Relaxed surfaces of Si2N4C (P42/m)

Miller indices refer to the conventional cell with roughly a = 9.4 Å, c = 3.0 Å. A slab's termination, or an adsorbate's site, needn't be the most stable one. Unless it was free, the lattice is the bulk crystal's, which may come from another functional.

A (120) slab (12 C, 48 N and 24 Si atoms), relaxed in r2SCAN with the first 28 atoms held:
84
Lattice="5.8887 0 0 0 20.6711 0 0 0 26.6969" pbc="T T F"
Si 1.472 9.698 11.531
Si 4.417 9.698 11.531
N 0 18.383 11.568
N 2.944 18.383 11.568
Si 0 7.126 11.818
Si 2.944 7.126 11.818
N 0 8.874 11.95
N 2.944 8.874 11.95
N 1.472 11.223 12.235
N 4.417 11.223 12.235
C 1.472 12.403 12.456
C 4.417 12.403 12.456
N 1.472 13.582 12.677
N 4.417 13.582 12.677
N 0 15.931 12.961
N 2.944 15.931 12.961
Si 0 17.679 13.093
Si 2.944 17.679 13.093
N 0 6.423 13.343
N 2.944 6.423 13.343
Si 1.472 15.107 13.381
Si 4.417 15.107 13.381
N 1.472 18.099 13.917
N 4.417 18.099 13.917
C 0 6.201 14.523
C 2.944 6.201 14.523
N 1.472 14.975 15.128
N 4.417 14.975 15.128
N 0.792 0.079 7.706
N 3.736 0.084 7.706
N 0.776 3.112 7.972
N 3.723 3.129 8.004
C 1.145 4.225 8.268
C 4.09 4.248 8.281
N 1.528 5.339 8.496
N 4.47 5.368 8.488
Si 2.264 20.345 8.452
Si 5.207 20.345 8.453
Si 0.792 1.6 8.726
Si 3.738 1.605 8.731
N 0.01 7.685 8.821
N 2.936 7.685 8.821
Si 0.075 9.448 8.884
Si 2.874 9.443 8.898
Si 1.472 6.85 9.232
Si 4.419 6.881 9.232
N 2.254 18.885 9.313
N 5.197 18.884 9.313
N 2.265 1.19 9.468
N 5.211 1.189 9.47
N 4.418 9.851 9.702
N 1.473 9.88 9.841
C 2.594 18.636 10.45
C 5.537 18.635 10.45
N 1.472 6.708 10.983
N 4.416 6.718 10.982
N 0 3.017 15.578
N 2.945 3.017 15.578
N 0 5.988 15.716
N 2.944 5.988 15.716
Si 1.471 17.947 15.667
Si 4.415 17.949 15.669
Si 2.952 15.383 15.946
Si 5.88 15.384 15.945
N 2.943 17.123 16.083
N 5.888 17.123 16.083
Si 1.473 2.608 16.322
Si 4.417 2.609 16.322
N 1.471 19.45 16.406
N 4.415 19.451 16.406
Si 0.001 4.536 16.59
Si 2.945 4.536 16.59
C 1.472 20.61 16.701
C 4.416 20.611 16.702
N 1.473 1.092 17.064
N 4.417 1.094 17.066
N 1.473 4.131 17.338
N 4.417 4.131 17.338
N 2.996 14.611 17.478
N 5.838 14.612 17.478
C 0.294 14.903 18.599
C 2.649 14.902 18.598
N 0.72 15.143 19.734
N 2.221 15.143 19.733

A (001) slab (8 C, 32 N and 16 Si atoms), relaxed in r2SCAN:
56
Lattice="9.2444 0 0 0 9.2444 0 0 0 24.0252" pbc="T T F"
C 4.622 0 6.392
N 3.427 0.191 6.366
N 5.818 9.053 6.366
N 8.173 1.419 6.928
N 1.071 7.825 6.928
Si 7.286 0.102 7.139
Si 1.959 9.143 7.139
Si 9.137 1.824 8.248
N 0.302 3.458 8.194
C 0 4.622 8.184
N 8.943 5.787 8.194
Si 0.108 7.42 8.248
N 1.46 0.976 8.361
N 7.785 8.268 8.361
C 4.622 0 9.646
N 5.789 0.317 9.62
N 3.456 8.927 9.62
Si 1.796 0.075 9.822
N 8.392 1.396 9.808
N 0.853 7.849 9.808
Si 7.448 9.17 9.822
N 1.446 0.892 11.299
Si 9.208 1.829 11.264
N 0.354 3.471 11.284
C 0 4.622 11.275
N 8.89 5.773 11.284
Si 0.036 7.416 11.264
N 7.798 8.352 11.299
C 4.622 0 12.75
N 5.773 0.354 12.741
N 8.352 1.446 12.726
N 0.892 7.798 12.726
N 3.471 8.89 12.741
Si 1.829 0.036 12.761
Si 7.416 9.208 12.761
N 1.396 0.853 14.217
Si 9.17 1.796 14.203
Si 0.075 7.448 14.203
N 7.849 8.392 14.217
N 0.317 3.456 14.406
C 0 4.622 14.379
N 8.927 5.789 14.406
N 8.268 1.46 15.664
N 0.976 7.785 15.664
C 4.622 0 15.842
Si 1.824 0.108 15.777
N 5.787 0.302 15.832
N 3.458 8.943 15.832
Si 7.42 9.137 15.777
Si 0.102 1.959 16.886
Si 9.143 7.286 16.886
N 1.419 1.071 17.097
N 7.825 8.173 17.097
C 0 4.622 17.633
N 9.053 3.427 17.659
N 0.191 5.818 17.659
